Relaxed structures: CdSe/Hg0.4375Cd0.5625Se on Zn0.125Cd0.875Se(001)

Each layer is strained to the substrate's lattice, and an alloy is one quasirandom cell.

Bulk Hg0.4375Cd0.5625Se, strained in its (001) plane (9 Cd, 7 Hg and 16 Se atoms), relaxed in r2SCAN+rVV10:
32
Lattice="8.5659 0 0 0 8.5659 0 0 0 12.51" pbc="T T T"
Cd 4.286 4.288 0.783
Hg 8.56 4.288 0.791
Cd 4.285 8.562 0.785
Hg 8.561 8.562 0.793
Se 2.155 4.299 2.347
Se 6.407 4.283 2.362
Se 2.155 8.553 2.351
Se 6.407 8.565 2.364
Hg 2.15 2.144 3.914
Cd 6.422 2.141 3.908
Cd 2.145 6.425 3.917
Cd 6.418 6.423 3.913
Se 4.303 2.142 5.489
Se 8.554 2.155 5.469
Se 4.282 6.424 5.473
Se 8.564 6.406 5.455
Cd 4.289 4.288 7.031
Cd 8.562 4.285 7.034
Cd 4.287 8.562 7.027
Hg 8.56 8.56 7.027
Se 2.153 0 8.584
Se 2.144 4.282 8.573
Se 6.425 4.299 8.588
Se 6.409 8.552 8.6
Hg 2.148 2.144 10.16
Hg 6.416 2.145 10.16
Hg 2.151 6.421 10.161
Cd 6.418 6.421 10.162
Se -0.001 2.142 11.729
Se 4.299 6.425 11.74
Se 8.556 6.425 11.715
Se 4.282 2.142 11.754

A superlattice of the two layers (38 Cd, 10 Hg and 48 Se atoms), relaxed in r2SCAN:
96
Lattice="8.5659 0 0 0 8.5659 0 0 0 37.3588" pbc="T T T"
Cd 0 4.287 0.769
Cd 4.283 4.287 0.773
Cd 0 8.563 0.769
Cd 4.283 8.562 0.773
Se 2.14 4.284 2.32
Se 6.426 4.285 2.323
Se 2.14 8.565 2.32
Se 6.426 8.564 2.323
Cd 2.141 2.141 3.87
Cd 6.425 2.141 3.871
Cd 2.141 6.424 3.872
Cd 6.425 6.424 3.875
Se 0 2.141 5.422
Se 4.283 2.141 5.421
Se 0.001 6.425 5.424
Se 4.282 6.425 5.423
Cd 0 0.001 6.974
Cd 4.283 0.001 6.973
Cd 0 4.282 6.973
Cd 4.283 4.282 6.972
Se 2.142 0 8.522
Se 6.424 0 8.522
Se 2.141 4.283 8.522
Se 6.424 4.283 8.522
Cd 2.141 2.142 10.071
Cd 6.425 2.142 10.071
Cd 2.141 6.424 10.071
Cd 6.425 6.424 10.071
Se 0 2.142 11.621
Se 4.283 2.142 11.619
Se 0 6.424 11.622
Se 4.283 6.424 11.619
Cd 0 0 13.171
Cd 4.282 0 13.167
Cd 0 4.283 13.172
Cd 4.282 4.283 13.168
Se 2.143 0.001 14.719
Se 6.422 0.001 14.718
Se 2.143 4.282 14.72
Se 6.422 4.282 14.719
Cd 2.149 2.141 16.271
Cd 6.416 2.141 16.27
Cd 2.15 6.425 16.267
Cd 6.415 6.425 16.265
Se 4.283 2.14 17.829
Se 8.565 2.141 17.807
Se 4.283 6.425 17.826
Se 8.564 6.425 17.801
Cd 4.285 0 19.377
Cd 4.286 4.283 19.374
Hg 8.562 4.285 19.388
Hg 8.562 8.565 19.39
Se 2.158 4.297 20.942
Se 2.157 8.555 20.947
Se 6.406 4.281 20.952
Se 6.407 8.564 20.956
Hg 2.153 2.145 22.511
Cd 6.424 2.14 22.498
Cd 2.144 6.425 22.511
Cd 6.418 6.422 22.503
Se 8.563 6.403 24.047
Se 4.307 2.142 24.084
Se 8.554 2.154 24.063
Se 4.283 6.424 24.065
Cd 4.29 4.288 25.625
Cd 8.562 4.284 25.631
Cd 4.287 8.56 25.619
Hg 8.559 8.558 25.62
Se 2.153 -0.001 27.177
Se 2.144 4.283 27.167
Se 6.425 4.3 27.183
Se 6.409 8.551 27.195
Hg 2.146 2.144 28.755
Hg 6.416 2.145 28.754
Hg 2.152 6.421 28.758
Cd 6.419 6.421 28.758
Se 4.281 2.143 30.35
Se 8.565 2.143 30.326
Se 4.301 6.424 30.337
Se 8.557 6.424 30.311
Cd 4.284 4.287 31.891
Hg 8.56 4.288 31.901
Cd 4.284 8.562 31.888
Hg 8.561 8.562 31.9
Se 2.154 4.3 33.457
Se 6.406 4.286 33.47
Se 2.155 8.551 33.456
Se 6.405 8.564 33.468
Hg 2.148 2.142 35.021
Cd 6.427 2.141 35.011
Cd 2.14 6.426 35.029
Cd 6.422 6.426 35.022
Se 4.304 2.142 36.59
Se 8.553 2.141 36.582
Se 4.282 6.425 36.578
Se 8.563 6.426 36.572
